Relaxed point defects in In4GeS4 (Pa-3)

Each is one defect in a periodic cell, named by the atoms that it adds and removes. Nearby atoms may have rearranged, and its site needn't be the most stable one. Unless it was free, the lattice is the bulk crystal's, which may come from another functional.

C in place of one Ge atom (CGe7In32S32), relaxed in r2SCAN:
72
Lattice="12.3044 0 0 0 12.3044 0 0 0 12.3044" pbc="T T T"
In 6.938 8.887 0.447
In 11.851 2.586 0.584
In 9 5.645 0.735
In 9.536 11.835 0.688
S 11.436 5.074 0.95
S 9.32 8.183 0.944
S 7.114 11.343 0.912
S 9.391 2.043 0.968
Ge 4.922 7.385 1.242
C 1.289 1.29 1.288
S 0.979 9.389 2.039
S 5.092 2.986 2.061
In 2.596 2.601 2.589
In 0.589 11.851 2.58
In 3.404 8.94 2.697
In 5.674 5.359 2.753
S 2.065 5.095 2.979
S 4.102 11.374 3.021
S 10.353 11.418 3.03
S 8.206 5.127 3.077
In 8.94 2.698 3.394
In 11.872 5.413 3.375
In 9.637 8.972 3.367
In 6.62 11.583 3.35
S 7.169 9.222 4.048
S 11.374 3.029 4.092
Ge 7.388 1.244 4.915
Ge 11.07 7.411 4.902
S 2.986 2.068 5.083
S 3.088 8.201 5.124
S 0.956 11.434 5.068
S 5.206 5.199 5.196
In 2.762 5.668 5.352
In 3.38 11.875 5.406
In 0.746 8.994 5.639
In 5.359 2.756 5.668
In 11.581 3.359 6.613
In 6.882 9.528 6.566
In 8.888 0.45 6.934
In 9.524 6.57 6.877
S 11.346 0.921 7.105
S 7.088 7.092 7.087
S 9.249 10.231 7.093
S 9.218 4.053 7.168
Ge 1.249 4.916 7.379
Ge 4.904 11.073 7.405
S 5.131 3.081 8.202
S 0.952 9.315 8.18
In 2.702 3.399 8.936
In 0.455 6.935 8.88
In 5.646 0.741 8.995
In 3.373 9.638 8.968
S 10.236 7.089 9.243
S 4.053 7.169 9.217
S 8.185 0.947 9.317
S 2.049 0.975 9.387
In 11.84 0.697 9.528
In 6.57 6.88 9.522
In 9.532 9.521 9.524
In 8.972 3.37 9.637
S 7.099 9.246 10.229
S 11.421 3.037 10.349
Ge 11.029 11.021 11.015
Ge 7.41 4.906 11.067
S 0.923 7.108 11.338
S 5.072 0.955 11.434
S 3.03 4.098 11.37
S 3.041 10.355 11.417
In 3.359 6.616 11.58
In 2.585 0.589 11.849
In 0.702 9.531 11.831
In 5.414 3.378 11.869

C in place of one Ge atom (CGe7In32S32, charge +2), loosely relaxed in r2SCAN:
72
Lattice="12.3044 0 0 0 12.3044 0 0 0 12.3044" pbc="T T T"
In 6.791 8.908 0.38
In 9.573 11.297 0.465
In 12.052 2.611 0.558
In 8.997 5.65 0.577
S 7.166 11.341 0.916
S 11.379 5.012 0.987
S 9.199 8.205 0.963
C 1.49 1.386 1.232
Ge 4.803 7.436 1.228
S 9.841 1.562 1.534
S 0.89 9.524 2.036
S 5.216 3.043 2.073
In 0.805 12.011 2.512
In 2.739 2.682 2.565
In 3.33 9.011 2.703
S 10.457 12.246 2.699
In 5.586 5.448 2.752
S 2.115 5.155 2.957
S 8.196 5.32 3.031
S 4.105 11.432 2.999
In 6.642 11.585 3.347
In 11.94 5.428 3.391
In 9.044 8.017 3.477
In 8.962 2.939 3.792
S 6.876 9.138 4.055
S 11.436 3.082 4.175
Ge 7.358 1.239 4.983
Ge 11.062 7.353 4.97
S 0.92 11.525 5.003
S 2.979 2.113 5.066
S 2.978 8.262 5.112
S 5.197 5.233 5.197
In 2.749 5.721 5.362
In 3.368 11.918 5.392
In 0.649 9.102 5.597
In 5.329 2.787 5.695
In 6.805 9.493 6.589
In 11.653 3.345 6.689
In 8.899 0.405 6.967
In 9.546 6.479 6.955
S 9.21 10.181 6.986
S 11.353 0.897 7.118
S 9.22 3.969 7.118
S 7.111 7.057 7.074
Ge 1.281 4.947 7.412
Ge 4.862 11.085 7.395
S 5.176 3.095 8.22
S 0.889 9.33 8.151
In 2.751 3.43 8.939
In 0.452 6.95 8.897
In 3.325 9.646 8.933
In 5.646 0.73 8.982
S 4.025 7.174 9.189
S 8.187 0.863 9.342
S 10.231 7.009 9.302
S 2.078 1.001 9.368
In 9.525 9.443 9.391
In 11.881 0.714 9.526
In 6.53 6.882 9.487
In 8.891 3.293 9.573
S 7.107 9.245 10.185
S 11.321 2.978 10.424
Ge 11.16 10.874 10.797
Ge 7.37 4.877 10.982
S 5.158 0.946 11.438
S 3.036 4.089 11.385
S 0.896 7.071 11.364
S 3.089 10.359 11.394
In 3.332 6.601 11.547
In 2.694 0.608 11.802
In 0.784 9.494 11.831
In 5.412 3.379 11.866

C in place of one Ge atom (CGe7In32S32, charge -2), relaxed in r2SCAN:
72
Lattice="12.3044 0 0 0 12.3044 0 0 0 12.3044" pbc="T T T"
In 6.915 8.913 0.428
In 11.855 2.579 0.55
In 9.002 5.673 0.726
In 9.546 11.865 0.713
S 9.342 2.073 0.944
S 11.422 5.088 0.936
S 9.303 8.221 0.929
S 7.115 11.365 0.914
Ge 4.918 7.388 1.245
C 1.281 1.274 1.273
S 5.14 3.002 2.076
S 0.957 9.324 2.071
In 2.595 2.592 2.582
In 0.571 11.841 2.572
In 3.39 8.925 2.719
In 5.707 5.367 2.762
S 2.091 5.151 2.989
S 4.097 11.366 3.039
S 8.243 5.167 3.098
S 10.312 11.401 3.058
In 8.945 2.722 3.379
In 11.895 5.426 3.351
In 9.612 8.963 3.368
In 6.613 11.575 3.358
S 7.132 9.194 4.039
S 11.373 3.052 4.106
Ge 7.395 1.255 4.908
Ge 11.07 7.406 4.891
S 3.007 2.076 5.127
S 0.951 11.411 5.078
S 5.212 5.201 5.208
S 3.102 8.223 5.166
In 2.766 5.69 5.359
In 3.361 11.891 5.421
In 5.369 2.758 5.7
In 0.735 8.992 5.663
In 11.568 3.367 6.622
In 6.878 9.533 6.56
In 8.903 0.444 6.92
In 9.52 6.559 6.86
S 11.356 0.921 7.103
S 9.185 4.046 7.137
S 7.087 7.097 7.082
S 9.258 10.223 7.078
Ge 1.255 4.912 7.386
Ge 4.9 11.072 7.405
S 5.169 3.091 8.241
S 0.94 9.311 8.205
In 2.719 3.385 8.938
In 0.44 6.924 8.889
In 5.664 0.726 9.003
In 3.381 9.597 8.951
S 4.037 7.121 9.182
S 10.215 7.079 9.241
S 8.204 0.934 9.305
S 2.071 0.954 9.324
In 11.866 0.716 9.534
In 6.561 6.875 9.519
In 9.537 9.533 9.527
In 8.954 3.376 9.616
S 7.085 9.261 10.205
S 11.399 3.063 10.299
Ge 11.047 11.036 11.034
Ge 7.401 4.903 11.071
S 0.91 7.109 11.342
S 5.083 0.945 11.422
S 3.03 4.1 11.374
S 3.085 10.28 11.4
In 3.353 6.621 11.57
In 2.574 0.548 11.838
In 5.417 3.36 11.884
In 0.729 9.54 11.863

C in place of one Ge atom (CGe7In32S32, charge -1, atomic moments summing to 0.7 μB), relaxed in r2SCAN:
72
Lattice="12.3044 0 0 0 12.3044 0 0 0 12.3044" pbc="T T T"
In 6.927 8.897 0.437
In 11.852 2.582 0.567
In 8.996 5.658 0.732
In 9.54 11.85 0.699
S 11.423 5.08 0.944
S 9.309 8.198 0.939
S 7.114 11.35 0.912
S 9.364 2.059 0.958
Ge 4.92 7.385 1.244
C 1.284 1.28 1.28
S 5.112 2.991 2.071
S 0.965 9.349 2.056
In 2.592 2.589 2.591
In 0.576 11.841 2.579
In 3.395 8.931 2.706
In 5.684 5.359 2.759
S 2.077 5.116 2.985
S 4.104 11.365 3.034
S 10.331 11.402 3.042
S 8.219 5.142 3.087
In 8.939 2.706 3.389
In 11.883 5.416 3.363
In 9.623 8.963 3.37
In 6.622 11.576 3.354
S 7.147 9.204 4.045
S 11.367 3.039 4.102
Ge 7.389 1.245 4.914
Ge 11.071 7.404 4.897
S 2.993 2.068 5.109
S 3.095 8.207 5.144
S 0.952 11.417 5.078
S 5.207 5.198 5.204
In 2.761 5.676 5.355
In 3.368 11.878 5.414
In 5.361 2.754 5.681
In 0.741 8.989 5.651
In 11.571 3.36 6.619
In 6.875 9.527 6.564
In 8.893 0.447 6.93
In 9.519 6.563 6.868
S 11.349 0.919 7.104
S 7.084 7.092 7.086
S 9.248 10.227 7.088
S 9.2 4.05 7.154
Ge 1.248 4.913 7.384
Ge 4.9 11.072 7.405
S 5.148 3.084 8.218
S 0.945 9.311 8.191
In 2.709 3.391 8.936
In 0.448 6.929 8.888
In 5.653 0.733 8.998
In 3.375 9.619 8.962
S 4.048 7.146 9.201
S 10.226 7.083 9.24
S 8.191 0.938 9.312
S 2.061 0.963 9.351
In 11.854 0.703 9.53
In 6.565 6.873 9.522
In 9.533 9.524 9.525
In 8.962 3.37 9.629
S 7.092 9.25 10.217
S 11.406 3.047 10.324
Ge 11.038 11.025 11.024
Ge 7.402 4.9 11.072
S 0.916 7.106 11.343
S 5.08 0.947 11.426
S 3.031 4.101 11.369
S 3.06 10.322 11.407
In 3.355 6.619 11.575
In 2.58 0.576 11.842
In 0.716 9.533 11.849
In 5.413 3.365 11.879

C in place of one Ge atom (CGe7In32S32, charge +1, atomic moments summing to 0.6 μB), loosely relaxed in r2SCAN:
72
Lattice="12.3044 0 0 0 12.3044 0 0 0 12.3044" pbc="T T T"
In 6.937 8.936 0.406
In 11.869 2.555 0.588
In 9.035 5.71 0.553
In 9.509 11.868 0.634
S 9.308 2.083 0.77
S 9.312 8.235 0.947
S 7.088 11.371 0.934
S 11.437 5.076 0.969
Ge 4.906 7.459 1.2
C 1.274 1.182 1.255
S 0.902 9.315 2.048
S 5.439 3.043 2.068
In 2.836 2.187 2.592
In 3.348 8.981 2.641
In 0.518 11.777 2.553
In 5.746 5.511 2.751
In 8.079 2.647 2.869
S 8.328 5.176 2.991
S 4.038 11.407 3.039
S 10.276 11.501 3.01
In 11.211 5.621 3.356
In 9.55 9.09 3.371
In 6.55 11.537 3.379
S 1.527 4.513 3.498
S 7.08 9.179 4.036
S 12.202 3.384 4.154
Ge 7.36 1.211 4.92
Ge 10.933 7.6 5.001
S 5.141 5.16 5.14
S 3.039 8.14 5.052
S 0.934 11.406 5.053
S 3.033 1.987 5.192
In 2.738 5.667 5.54
In 3.354 11.819 5.48
In 5.362 2.728 5.74
In 0.753 8.995 5.652
In 6.894 9.532 6.559
In 11.792 3.453 6.814
In 8.993 0.493 6.861
In 9.478 6.596 6.929
S 9.266 10.264 7.044
S 11.436 0.992 7.05
S 9.356 4.068 7.052
S 7.044 7.083 7.052
Ge 4.922 11.042 7.432
Ge 1.377 4.992 7.637
S 0.96 9.345 8.187
S 5.205 3.103 8.262
In 5.701 0.725 8.985
In 0.419 7.011 8.963
In 3.388 9.62 8.99
In 2.802 3.38 9.077
S 8.251 0.966 9.232
S 4.042 7.145 9.196
S 10.208 7.119 9.283
S 2.102 0.959 9.358
In 11.886 0.727 9.507
In 9.036 3.386 9.543
In 6.551 6.915 9.488
In 9.524 9.575 9.492
S 7.085 9.282 10.194
S 11.457 3.072 10.326
Ge 7.441 4.913 10.937
Ge 11.041 11.05 10.988
S 5.1 0.95 11.414
S 0.917 7.104 11.396
S 3.058 10.3 11.44
S 3.109 4.091 11.5
In 3.365 6.616 11.554
In 2.595 0.52 11.819
In 5.522 3.361 11.828
In 0.689 9.539 11.843
